Relaxed crystal structures

CsPd2As2 (C2/m), relaxed in r2SCAN:
{"group": "C2/m", "cell": {"a": 5.686, "b": 7.09, "c": 6.988, "beta": 108.34}, "sites": [["Cs", "2a", 0, 0, 0], ["Pd", "4h", 0, 0.1979, 0.5], ["As", "4i", 0.3727, 0, 0.6334]]}

CsPd2Sb2 (C2/m), relaxed in r2SCAN:
{"group": "C2/m", "cell": {"a": 6.107, "b": 7.31, "c": 7.27, "beta": 108.9}, "sites": [["Cs", "2a", 0, 0, 0], ["Pd", "4h", 0, 0.1993, 0.5], ["Sb", "4i", 0.3721, 0, 0.6496]]}

RbPd2As2 (C2/m), relaxed in r2SCAN:
{"group": "C2/m", "cell": {"a": 5.669, "b": 7.081, "c": 6.668, "beta": 110.02}, "sites": [["Rb", "2a", 0, 0, 0], ["Pd", "4h", 0, 0.1983, 0.5], ["As", "4i", 0.378, 0, 0.6434]]}

CsPd2GeAs (P21/m), relaxed in r2SCAN:
{"group": "P2_1/m", "cell": {"a": 5.618, "b": 7.13, "c": 7.047, "beta": 107.66}, "sites": [["Cs", "2e", 0.2495, 0.25, 0.0033], ["Pd", "4f", 0.2535, 0.4489, 0.506], ["As", "2e", 0.6265, 0.25, 0.6359], ["Ge", "2e", 0.8837, 0.25, 0.3696]]}

CsPd2As2 (C2/m), relaxed in PBEsol:
{"group": "C2/m", "cell": {"a": 5.629, "b": 6.994, "c": 6.884, "beta": 108.75}, "sites": [["Cs", "2a", 0, 0, 0], ["Pd", "4h", 0, 0.1991, 0.5], ["As", "4i", 0.3754, 0, 0.6406]]}

CsPd2As2 (Cmcm), relaxed in r2SCAN:
{"group": "Cmcm", "cell": {"a": 7.103, "b": 5.659, "c": 13.282}, "sites": [["Cs", "4c", 0, 0.3057, 0.25], ["Pd", "8e", 0.302, 0, 0], ["As", "8f", 0, 0.8215, 0.0671]]}

CsPd2As2 (Pnma), relaxed in r2SCAN:
{"group": "Pnma", "cell": {"a": 13.649, "b": 4.555, "c": 9.295}, "sites": [["Cs", "4c", 0.2303, 0.25, 0.3923], ["Pd", "4c", 0.0054, 0.25, 0.5957], ["Pd", "4c", 0.0102, 0.25, 0.0931], ["As", "4c", 0.4367, 0.25, 0.653], ["As", "4c", 0.4391, 0.25, 0.1525]]}

KPd2As2 (Pnma), relaxed in r2SCAN:
{"group": "Pnma", "cell": {"a": 9.865, "b": 4.156, "c": 10.448}, "sites": [["K", "4c", 0.2512, 0.25, 0.3357], ["Pd", "4c", 0.0271, 0.25, 0.6019], ["Pd", "4c", 0.0894, 0.25, 0.0433], ["As", "4c", 0.4681, 0.25, 0.6658], ["As", "4c", 0.3427, 0.25, 0.0566]]}
